Relaxed structures from a DFT study of these cases:
- rutile TiO2 with 1 Sr for Ti and 1 O vacancy in 8 formula units; lowest arrangement found, stress-free
- anatase TiO2 with 1 Sr for Ti and 1 O vacancy in 8 formula units; lowest arrangement found, stress-free
- α-PbO2-type TiO2 with 1 Sr for Ti and 1 O vacancy in 8 formula units; lowest arrangement found, stress-free
- brookite TiO2 with 1 Sr for Ti and 1 O vacancy in 8 formula units; lowest arrangement found, stress-free

They can include metastable forms, forms that only their symmetry keeps from distorting, and reference structures, such as a clean host or a free molecule. Many lattices were held, and may come from another functional. Learned potentials proposed many of the starting structures, and made any amorphous part.

A crystal, started in the rutile structure (SrTi7O15), relaxed in PBEsol with the lattice free:
{"group": "Cm", "cell": {"a": 14.029, "b": 6.33, "c": 7.599, "beta": 121.61}, "sites": [["O", "2a", 0.0037, 0.5, 0.1884], ["O", "2a", 0.0192, 0, 0.3567], ["O", "2a", 0.2431, 0, 0.9506], ["O", "2a", 0.2491, 0.5, 0.3954], ["O", "2a", 0.2549, 0.5, 0.0726], ["O", "2a", 0.2572, 0, 0.6307], ["O", "2a", 0.4893, 0.5, 0.6723], ["O", "4b", 0.0877, 0.2231, 0.0466], ["O", "4b", 0.1308, 0.3115, 0.6461], ["O", "4b", 0.3676, 0.3067, 0.8783], ["O", "4b", 0.405, 0.2023, 0.3916], ["Sr", "2a", 0.2424, 0, 0.304], ["Ti", "2a", 0.0105, 0.5, 0.4383], ["Ti", "2a", 0.125, 0, 0.6281], ["Ti", "2a", 0.1317, 0.5, 0.1429], ["Ti", "2a", 0.2493, 0.5, 0.8269], ["Ti", "2a", 0.3546, 0, 0.9172], ["Ti", "2a", 0.3856, 0.5, 0.365], ["Ti", "2a", 0.4864, 0.5, 0.9062]]}

A crystal, started in the rutile structure (SrTi7O15), relaxed in r2SCAN+rVV10 with the lattice free:
{"group": "Cm", "cell": {"a": 14.043, "b": 6.333, "c": 7.525, "beta": 121.19}, "sites": [["O", "2a", 0.0035, 0.5, 0.1894], ["O", "2a", 0.0193, 0, 0.3534], ["O", "2a", 0.2439, 0, 0.9522], ["O", "2a", 0.2489, 0.5, 0.3982], ["O", "2a", 0.2555, 0.5, 0.0726], ["O", "2a", 0.2567, 0, 0.6288], ["O", "2a", 0.49, 0.5, 0.6731], ["O", "4b", 0.0875, 0.2246, 0.0449], ["O", "4b", 0.1305, 0.3111, 0.6466], ["O", "4b", 0.3678, 0.3065, 0.8782], ["O", "4b", 0.4049, 0.2028, 0.3932], ["Sr", "2a", 0.2418, 0, 0.3005], ["Ti", "2a", 0.01, 0.5, 0.4407], ["Ti", "2a", 0.125, 0, 0.6267], ["Ti", "2a", 0.1317, 0.5, 0.1442], ["Ti", "2a", 0.2492, 0.5, 0.8243], ["Ti", "2a", 0.3548, 0, 0.9165], ["Ti", "2a", 0.386, 0.5, 0.3657], ["Ti", "2a", 0.4866, 0.5, 0.9085]]}

A crystal, started in the rutile structure (SrTi7O15), relaxed in LDA with the lattice free:
{"group": "Cm", "cell": {"a": 13.895, "b": 6.285, "c": 7.461, "beta": 121.27}, "sites": [["O", "2a", 0.0031, 0.5, 0.1867], ["O", "2a", 0.0185, 0, 0.3522], ["O", "2a", 0.2418, 0, 0.9508], ["O", "2a", 0.2499, 0.5, 0.4002], ["O", "2a", 0.2545, 0.5, 0.0725], ["O", "2a", 0.2572, 0, 0.6292], ["O", "2a", 0.4904, 0.5, 0.6729], ["O", "4b", 0.088, 0.2233, 0.0478], ["O", "4b", 0.1307, 0.311, 0.6451], ["O", "4b", 0.3677, 0.306, 0.8782], ["O", "4b", 0.4051, 0.2027, 0.393], ["Sr", "2a", 0.2426, 0, 0.3013], ["Ti", "2a", 0.0106, 0.5, 0.4395], ["Ti", "2a", 0.1243, 0, 0.6266], ["Ti", "2a", 0.1324, 0.5, 0.1446], ["Ti", "2a", 0.2493, 0.5, 0.8242], ["Ti", "2a", 0.3544, 0, 0.917], ["Ti", "2a", 0.3852, 0.5, 0.3651], ["Ti", "2a", 0.4868, 0.5, 0.9093]]}

A crystal, started in the columbite structure (15 O, 1 Sr and 7 Ti atoms), relaxed in PBEsol with the lattice free:
23
Lattice="-0.0299 0.0176 5.0098 4.5546 5.4515 -0.0083 -4.6228 5.5081 0.0473" pbc="T T T"
O -1.319 1.993 0.372
O -1.125 4.769 0.477
O -1.3 7.415 0.46
Sr 2.602 4.14 1.13
Ti -2.258 3.508 1.184
Ti 0.194 1.205 1.271
Ti -0.161 6.312 1.408
O -3.793 4.81 1.82
O 1.31 2.18 2.14
O 1.102 7.575 2.133
O 0.806 4.937 2.309
O 3.502 6.159 2.731
O -1.392 3.404 2.867
O -1.236 6.227 2.978
O -1.281 9.123 3.551
Ti 0.262 10.05 3.563
Ti 2.15 7.145 3.682
Ti -0.081 4.484 3.823
Ti -2.315 7.439 3.914
O 0.964 3.209 4.548
O 1.208 8.782 4.548
O -3.719 6.091 4.624
O 1.07 5.995 4.726

A crystal, started in the columbite structure (15 O, 1 Sr and 7 Ti atoms), loosely relaxed in r2SCAN+rVV10 with the lattice free:
23
Lattice="-0.0267 0.0206 5.0144 4.5546 5.4514 -0.0021 -4.6182 5.5043 0.0478" pbc="T T T"
O -1.323 1.987 0.376
O -1.127 4.765 0.475
O -1.294 7.414 0.464
Sr 2.617 4.159 1.122
Ti -2.263 3.515 1.185
Ti 0.203 1.222 1.266
Ti -0.157 6.31 1.406
O -3.772 4.817 1.83
O 1.308 2.192 2.149
O 1.094 7.577 2.145
O 0.813 4.938 2.317
O 3.507 6.157 2.743
O -1.39 3.391 2.872
O -1.237 6.213 2.984
O -1.277 9.12 3.549
Ti 0.267 10.051 3.574
Ti 2.156 7.145 3.689
Ti -0.075 4.473 3.825
Ti -2.298 7.441 3.914
O 0.961 3.2 4.569
O -3.706 6.086 4.629
O 1.203 8.78 4.567
O 1.074 5.989 4.735

A crystal, started in the columbite structure (15 O, 1 Sr and 7 Ti atoms), loosely relaxed in LDA with the lattice free:
23
Lattice="-0.1998 0.1723 5.0059 4.6356 5.3535 0.0064 -4.6036 5.3251 0.3749" pbc="T T T"
Ti 0.381 1.433 0.604
O -1.221 7.266 0.644
O -1.069 4.598 0.727
O -1.396 2.008 0.796
Sr 2.618 4.141 0.95
Ti -2.351 3.563 1.447
Ti -0.085 6.214 1.505
O 1.208 2.115 2.019
O -4.041 4.846 2.025
O 1.143 7.403 2.403
O 0.845 4.782 2.517
O -1.188 6.092 3.123
O -1.6 3.42 3.192
O -1.318 8.887 3.57
Ti 0.154 9.991 3.797
Ti -0.224 4.577 3.9
Ti -2.309 7.341 3.917
O 3.441 5.95 4.016
Ti 2.048 7.198 4.038
O 0.768 3.077 4.569
O -3.392 5.94 4.716
O 0.862 5.972 4.947
O 1.024 8.7 4.872

A crystal, started in the brookite structure (15 O, 1 Sr and 7 Ti atoms), loosely relaxed in PBEsol with the lattice free:
23
Lattice="-0.1141 -0.0576 5.2034 -0.1958 5.5568 -0.0612 -9.629 0.3303 0.2048" pbc="T T T"
O -7.542 2.6 0.339
O -7.298 5.522 0.369
Ti -1.286 4.975 0.455
Sr -3.724 2.428 0.814
O -9.555 1.175 1.091
O -5.454 4.027 1.06
O -0.231 3.567 1.497
Ti -8.55 2.613 1.991
O -2.518 4.506 2.135
Ti -6.339 5.283 2.178
O -4.785 0.944 2.339
O -2.417 1.716 2.678
O -7.502 0.98 2.987
O -7.378 3.798 2.98
Ti -1.386 3.148 3.152
Ti -3.325 0.101 3.269
O -9.543 2.327 3.673
O -5.161 4.633 3.739
O -0.301 4.806 4.075
Ti -8.552 1 4.547
O -2.202 3.416 4.733
Ti -6.663 4.019 4.801
O -2.698 0.357 4.978

A crystal, started in the brookite structure (15 O, 1 Sr and 7 Ti atoms), loosely relaxed in PBEsol with the lattice free:
23
Lattice="0.2877 -0.0286 5.1363 -0.0248 5.4732 -0.0287 -9.6294 0.0442 -0.5161" pbc="T T T"
O -3.472 0.832 -0.137
O -2.246 3.458 -0.082
O -5.003 3.14 0.039
Ti -3.595 2.407 0.83
Ti -1.026 4.811 0.813
O 0.028 0.879 0.92
Sr -5.791 5.369 0.913
Ti -8.283 2.206 1.293
O 0.004 3.603 1.626
O -7.609 0.689 2.137
O -6.949 3.257 2.051
O -4.651 1.651 2.302
O -2.163 4.921 2.323
O -2.325 2.17 2.441
O -9.405 2.093 3.059
O -4.722 4.648 3.09
Ti -3.424 0.527 3.172
Ti -1.114 3.236 3.332
Ti -6.068 3.364 3.66
Ti -8.308 0.592 3.825
O -0.121 4.79 4.122
O -7.103 4.652 4.348
O -7.092 1.922 4.724

A crystal, started in the brookite structure (15 O, 1 Sr and 7 Ti atoms), relaxed in PBEsol with the lattice free:
23
Lattice="0.099 0.1918 5.2862 0.046 5.5214 0.2029 -9.5935 -0.0781 -0.1765" pbc="T T T"
O -7.333 1.878 0.233
Ti -3.574 2.201 0.429
O -4.893 3.427 0.703
Ti -1.099 5.109 1.039
O 0.012 0.89 1.085
Sr -5.779 5.473 1.605
O -0.048 3.678 1.877
Ti -8.237 2.313 1.971
O -3.709 1.36 2.056
O -2.063 4.861 2.701
O -7.562 0.745 2.814
O -6.939 3.272 2.801
Ti -3.483 0.307 3.548
O -9.422 2.086 3.614
O -4.713 4.596 3.626
Ti -0.842 3.711 3.709
Ti -8.251 0.747 4.489
O -4.661 1.662 4.481
Ti -6.025 3.425 4.517
O 0.027 4.962 4.636
O -2.43 0.658 5.09
O -2.065 3.456 5.105
O -7.047 4.799 5.144

A crystal, started in the brookite structure (15 O, 1 Sr and 7 Ti atoms), loosely relaxed in r2SCAN+rVV10 with the lattice free:
23
Lattice="0.0906 0.1702 5.278 0.0304 5.4974 0.1811 -9.5994 -0.0504 -0.1616" pbc="T T T"
O -7.349 1.89 0.226
Ti -3.575 2.237 0.452
O -4.901 3.442 0.712
Ti -1.132 5.073 1.011
O 0 0.882 1.075
Sr -5.783 5.498 1.586
O -0.049 3.662 1.859
Ti -8.272 2.299 1.95
O -3.662 1.406 2.088
O -2.102 4.801 2.668
O -7.589 0.73 2.805
O -6.96 3.246 2.794
Ti -3.478 0.308 3.554
O -9.466 2.063 3.601
O -4.731 4.574 3.609
Ti -0.868 3.652 3.676
Ti -8.262 0.719 4.479
O -4.678 1.652 4.498
Ti -6.042 3.404 4.488
O 0 4.903 4.599
O -2.434 0.67 5.084
O -2.079 3.47 5.12
O -7.073 4.776 5.134

A crystal, started in the brookite structure (15 O, 1 Sr and 7 Ti atoms), loosely relaxed in LDA with the lattice free:
23
Lattice="0.0909 0.1722 5.2247 0.0365 5.4384 0.1832 -9.5268 -0.061 -0.1613" pbc="T T T"
O -7.273 1.857 0.233
Ti -3.547 2.209 0.444
O -4.859 3.408 0.709
Ti -1.117 5.017 0.998
O 0.022 0.876 1.066
Sr -5.744 5.419 1.576
O -0.057 3.615 1.836
Ti -8.209 2.256 1.931
O -3.673 1.363 2.054
O -2.077 4.771 2.643
O -7.53 0.709 2.775
O -6.894 3.207 2.765
Ti -3.456 0.299 3.519
O -9.383 2.036 3.573
Ti -0.856 3.622 3.643
O -4.693 4.515 3.575
O -4.648 1.639 4.443
Ti -5.985 3.34 4.439
Ti -8.19 0.707 4.452
O 0.012 4.861 4.555
O -2.407 0.687 5.033
O -2.06 3.461 5.079
O -7.015 4.713 5.083
